Relaxed structures: amorphous Al53Ge47 oxide

A learned potential made each cell by melting and quenching, and DFT then relaxed it at 0 K.

A cell of the glass, with its volume free (Al20Ge17O64), relaxed in r2SCAN+rVV10:
101
Lattice="10.6539 0 0 0 10.6539 0 0 0 10.6539" pbc="T T T"
Al 1.661 5.701 0.082
Ge 10.015 1.879 0.279
O 3.385 6.135 0.346
O 7.364 9.541 0.637
Al 6.982 0.651 0.661
O 6.916 2.544 0.732
Al 10.354 7.842 0.802
Al 1.105 10.396 0.778
O 2.984 0.262 1.063
Ge 7.686 5.921 1.157
O 0.449 5.634 1.321
O 6.156 6.83 1.31
O 8.8 7.225 1.262
O 4.584 8.655 1.306
O 9.456 3.195 1.51
O 10.525 0.718 1.662
Ge 6.349 8.64 1.657
Al 4.442 6.214 1.813
O 0.812 8.805 1.83
O 5.508 0.312 2.06
O 4.552 4.483 2.122
Ge 3.999 10.068 2.22
O 1.494 3.242 2.285
Ge 0.067 4.265 2.288
O 7.929 1.09 2.49
Al 7.649 2.943 2.454
O 7.522 4.81 2.51
Al 9.547 0.625 3.115
O 6.019 2.485 3.268
O 6.901 9.172 3.266
O 4.35 6.775 3.431
Al 6.403 0.715 3.553
Ge 4.816 3.695 3.632
Al 0.595 8.496 3.605
O 3.29 9.255 3.571
O 2.191 0.777 3.657
O 9.672 9.67 3.677
Ge 1.667 2.409 3.835
O 9.784 7.319 3.78
O 10.17 4.741 3.853
O 1.628 7.052 3.876
Al 8.382 8.473 3.971
O 10.379 1.873 4.06
O 8.145 3.279 4.265
O 7.098 6.885 4.264
O 3.376 3.03 4.418
Al 7.398 5.022 4.381
O 4.865 0.294 4.659
Ge 3.147 6.912 4.652
O 5.711 4.613 4.899
Ge 2.879 10.356 4.942
Ge 9.797 3.328 4.998
O 7.382 0.49 5.059
O 1.252 9.377 5.148
O 1.136 3.448 5.179
Ge 9.666 6.591 5.395
O 8.545 5.347 5.72
O 3.266 5.41 5.702
O 8.539 8.12 5.848
O 3.639 8.042 5.925
Ge 6.849 7.479 5.954
Ge 6.01 10.642 5.972
Al 2.633 3.757 6.099
O 0.372 6.833 6.372
O 2.957 0.451 6.488
O 5.996 8.946 6.493
Al 4.878 5.083 6.573
Al 0.853 8.497 6.605
O 9.745 3.379 6.728
O 4.338 3.399 6.894
O 6.128 6.288 6.936
Al 3.761 1.746 7.446
O 5.468 0.732 7.473
O 2.081 2.801 7.513
Al 3.782 7.801 7.691
O 9.59 0.878 7.878
O 2.06 8.143 7.876
O 10.457 9.142 7.901
Ge 9.197 2.52 8.113
O 3.982 6.076 8.163
O 7.52 2.948 8.503
O 7.613 9.586 8.569
Al 6.003 10.052 8.652
O 4.431 9.148 8.784
Al 9.162 10.2 8.946
O 3.25 1.384 9.132
Al 1.635 2.608 9.197
Ge 0.936 8.617 9.171
O 10.278 3.101 9.463
Al 3.846 5.051 9.575
O 5.171 4.001 9.698
O 2.195 4.266 9.815
Ge 6.806 3.591 9.959
Ge 3.705 10.538 9.959
O 5.506 0.322 10.121
O 0.723 7.097 10.1
O 2.106 9.588 10.07
O 8.638 0.906 10.341
O 0.978 1.324 10.322
O 7.756 5.052 10.324
O 10.268 9.36 10.336

A cell of the glass, with its volume free (Al20Ge18O66), relaxed in r2SCAN+rVV10:
104
Lattice="10.7151 0 0 0 10.7151 0 0 0 10.7151" pbc="T T T"
O 4.683 8.196 0.033
O 6.35 1.599 0.114
O 8.837 3.31 0.088
O 2.207 7.224 0.339
O 4.676 3.358 0.38
O 10.671 9.113 0.374
Ge 8.28 1.717 0.506
Al 3.718 4.834 0.507
O 2.818 1.655 0.925
O 9.159 0.226 1.082
Ge 2.451 10.678 1.074
O 10.18 5.558 1.304
Al 3.569 7.73 1.376
O 4.53 6.066 1.505
Al 7.625 8.305 1.492
Ge 5.776 2.435 1.632
O 2.471 4.357 1.708
O 0.988 0.488 2.011
O 7.414 6.662 2.077
O 6.282 9.228 2.142
O 3.08 9.354 2.077
O 7.587 2.001 2.222
Al 1.692 2.352 2.187
O 0.035 2.942 2.281
Al 6.017 5.676 2.287
O 9.077 8.709 2.344
Ge 10.341 10.041 2.255
O 6.256 3.977 2.394
Ge 10.277 4.547 2.73
O 4.892 1.685 2.874
O 2.794 7.115 3.049
Ge 2.408 5.401 3.168
O 8.611 4.619 3.398
O 0.584 8.868 3.351
Al 7.507 3.174 3.636
O 2.548 2.368 3.739
Al 2.32 8.837 3.82
O 0.842 5.101 3.851
Al 7.995 6.36 3.931
Ge 6.179 9.144 3.867
O 9.523 10.551 3.907
O 6.23 5.825 4.074
Al 9.58 8.633 4.124
Al 4.289 2.652 4.216
O 3.779 4.701 4.177
O 9.628 6.861 4.351
O 4.566 8.689 4.38
O 7.546 8.139 4.462
O 2.559 10.379 4.608
O 6.621 10.674 4.739
O 8.691 2.602 4.94
O 6.081 3.068 4.903
Al 9.695 1.106 5.08
Ge 2.129 1.195 5.235
O 0.525 1.779 5.215
Ge 4.938 5.634 5.233
O 2.34 7.974 5.739
O 3.823 1.892 5.773
O 9.94 8.654 5.932
O 8.405 5.437 5.963
Al 4.042 8.413 6.136
Al 9.602 6.792 6.182
O 5.014 6.978 6.233
Ge 8.92 3.799 6.321
Ge 6.355 10.526 6.436
O 4.857 4.47 6.558
O 9.238 0.553 6.732
Ge 6.035 3.092 6.815
O 0.336 6.112 6.847
O 4.702 9.931 6.792
O 2.187 0.714 7.124
Al 3.978 0.792 7.237
O 5.857 1.317 7.213
O 10.362 3.447 7.188
Ge 9.084 9.396 7.246
Ge 1.823 7.158 7.267
O 7.655 3.279 7.415
O 2.514 5.519 7.379
O 7.328 9.547 7.447
Al 0.915 4.552 7.845
O 8.811 7.558 7.785
O 3.486 7.942 8.02
Al 3.763 4.458 8.09
O 2.337 3.366 8.318
Al 9.802 1.081 8.393
O 5.202 3.355 8.48
O 0.91 7.926 8.585
Al 2.033 1.648 8.666
O 6.149 7.041 8.672
O 9.964 9.916 8.658
O 3.801 1.192 8.992
Ge 7.79 7.215 9.18
O 0.452 1.571 9.271
Ge 4.523 7.288 9.299
O 0.304 4.919 9.453
O 8.489 0.872 9.606
O 3.967 5.533 9.581
Al 5.008 2.204 9.763
O 8.252 5.742 9.943
Ge 1.344 8.456 10.182
O 2.292 9.978 10.187
Al 9.256 9.936 10.284
O 8.004 8.561 10.423
Ge 9.671 4.831 10.492

A cell of the glass, with its volume free (Al20Ge17O64), relaxed in r2SCAN+rVV10:
101
Lattice="10.8723 0 0 0 10.8723 0 0 0 10.8723" pbc="T T T"
O 6.638 6.066 0.124
O 0.048 3.234 0.153
O 10.43 6.046 0.15
O 1.425 8.341 0.381
Ge 9.805 4.479 0.703
O 3.583 9.884 0.674
Ge 10.731 1.569 0.772
O 3.816 4.114 0.893
O 1.62 1.218 0.962
Ge 1.769 10.21 1.011
Ge 0.728 6.907 1.098
O 4.237 7.168 1.163
Al 2.981 2.427 1.263
O 4.383 1.462 1.619
O 0.082 10.319 1.58
O 1.964 5.829 1.748
Ge 3.995 5.628 1.829
Al 7.081 6.061 1.814
O 9.589 1.888 2.044
O 8.418 4.87 1.954
O 5.723 9.666 1.951
Ge 4.283 10.715 2.169
O 7.664 7.608 2.408
O 8.468 10.281 2.374
O 10.742 4.529 2.472
O 10.751 7.623 2.469
Al 9.985 9.262 2.488
O 2.119 2.946 2.689
O 5.702 5.417 2.747
Ge 7.119 9.176 2.793
O 2.552 10.337 2.814
Ge 1.604 4.517 3.089
Al 8.656 1.093 3.229
O 3.447 5.115 3.435
Al 9.365 4.704 3.541
O 7.015 1.546 3.813
O 4.563 0.029 3.956
O 9.759 8.907 4.178
O 8.802 3.226 4.35
Al 10.54 7.318 4.315
Al 4.95 4.824 4.371
O 9.417 6.07 4.531
O 7.09 9.672 4.57
Al 2.846 10.82 4.629
Al 6.095 0.296 4.659
O 1.215 4.96 4.714
O 5.186 2.961 4.751
O 9.143 0.549 4.871
Ge 7.086 3.11 4.968
O 1.231 7.533 5.083
O 1.252 10.304 5.326
O 6.555 4.823 5.392
Al 8.813 9.731 5.365
O 2.969 1.47 5.641
O 0.37 1.979 5.782
O 4.117 5.362 5.868
O 3.537 9.493 5.894
Al 9.455 1.921 6.026
Al 2.284 5.617 5.961
Ge 1.93 8.698 6.212
O 5.557 0.704 6.274
Ge 4.424 2.154 6.256
O 7.732 2.44 6.48
O 9.252 8.743 6.685
Al 0.753 0.349 6.804
Al 5.582 4.959 7.018
O 2.494 7.069 7.061
Al 4.68 10.211 7.145
Ge 0.786 3.064 7.15
O 1.781 4.422 7.211
O 9.848 0.541 7.338
O 5.982 9.091 7.305
O 9.895 3.301 7.411
O 4.781 3.339 7.474
O 1.321 9.595 7.648
O 1.392 1.597 8.045
O 5.274 6.501 8.026
Al 8.265 3.245 8.119
O 7.102 4.62 8.11
O 3.878 0.332 8.267
Al 3.517 6.666 8.43
Ge 9.22 8.412 8.389
O 7.914 7.233 8.613
Ge 6.311 7.952 8.557
Ge 9.048 0.526 8.982
O 7.911 1.793 9.002
O 10.724 8.015 9.114
Al 2.593 0.936 9.214
O 8.415 9.789 9.175
O 3.344 5.207 9.324
Al 1.404 8.829 9.341
O 3.098 8.061 9.394
Ge 7.013 4.795 9.92
Ge 4.097 3.819 9.968
O 5.719 8.548 10.043
O 1.729 10.449 10.008
O 5.801 3.531 10.111
O 8.643 4.175 10.125
O 10.228 0.69 10.229
O 3.117 2.371 10.166
Al 4.191 8.391 10.805

A cell of the glass, with its volume free (Al20Ge17O64), relaxed in r2SCAN+rVV10:
101
Lattice="10.4796 0 0 0 10.4796 0 0 0 10.4796" pbc="T T T"
O 4.56 3.307 0.107
O 2.608 1.518 0.233
O 10.435 2.661 0.393
Al 7.034 0.134 0.507
O 0.007 5.565 0.463
O 8.876 10.113 0.498
Ge 8.729 2.813 0.631
O 7.351 1.84 0.689
Al 1.792 5.748 0.899
Al 2.831 3.171 0.959
O 3.728 5.95 0.991
Ge 10.19 9.221 1.198
Ge 6.474 6.238 1.618
O 0.985 10.308 1.55
O 3.744 9.819 1.726
O 8.477 4.129 1.788
Ge 9.338 5.626 1.777
O 8.075 6.841 1.847
Ge 2.539 0.563 1.899
O 1.856 4.294 2.044
O 6.56 9.857 2.127
O 1.946 6.937 2.332
O 5.351 7.458 2.256
O 3.295 2.171 2.392
O 6.09 4.736 2.375
O 10.099 8.077 2.467
Ge 3.685 6.677 2.689
Al 4.954 9.201 2.773
O 8.713 0.578 3.077
O 10.451 2.568 3.235
O 10.36 5.603 3.243
Ge 0.891 3.992 3.599
Al 0.708 7.299 3.64
Ge 7.305 10.192 3.821
O 2.282 0.661 3.9
O 4.054 5.388 3.888
O 3.729 8.104 3.853
Ge 5.587 4.367 3.984
Ge 9.084 1.886 4.223
Al 3.41 2.131 4.184
O 5.12 2.76 4.188
O 5.446 10.022 4.284
O 8.084 3.377 4.385
O 2.335 3.575 4.625
O 7.778 8.689 4.622
O 1.169 8.749 4.768
O 1.774 6.388 4.898
Al 1.087 0.06 5.032
O 7.512 0.94 5.161
O 6.584 5.228 5.218
O 10.402 4.322 5.283
Ge 8.466 4.841 5.302
Ge 2.795 7.821 5.385
O 10.15 1.142 5.486
Al 2.996 5.106 5.521
O 8.987 6.541 5.463
O 3.959 1.406 5.823
Al 4.708 10.307 5.835
O 3.873 6.629 6.235
Ge 7.94 7.834 6.163
O 4.454 4.312 6.297
O 3.361 9.262 6.289
O 1.44 0.476 6.771
Al 4.686 2.665 6.8
Al 5.492 5.794 6.767
Al 7.203 0.893 6.871
O 6.525 7.213 6.942
O 8.715 4.318 6.982
Ge 0.202 4.458 7.027
O 2.009 4.722 7.026
O 5.902 10.167 7.137
O 6.312 2.34 7.29
O 8.872 8.792 7.329
Al 10.323 1.295 7.44
O 8.56 1.619 7.697
O 1.48 8.163 7.722
Ge 2.232 9.726 7.729
O 0.38 2.976 8.036
Al 7.707 3.31 8.047
O 6.329 4.588 8.2
O 3.7 2.641 8.286
O 0.057 5.58 8.435
Al 2.829 4.169 8.478
O 3.531 10.397 8.646
O 10.379 0.034 8.689
O 4.041 5.459 8.858
Al 5.458 9.61 8.854
Al 0.668 7.189 8.96
Ge 9.019 9.456 9.064
O 4.762 8.14 9.362
O 7.255 9.586 9.374
O 8.606 3.755 9.54
Al 3.985 1.412 9.629
Al 0.055 4.013 9.702
Ge 5.403 4.583 9.707
Al 3.76 6.926 9.895
O 5.444 0.508 10.039
O 1.959 4.192 10.03
O 2.014 6.962 10.03
O 10.053 8.202 9.971
O 6.284 5.91 10.415
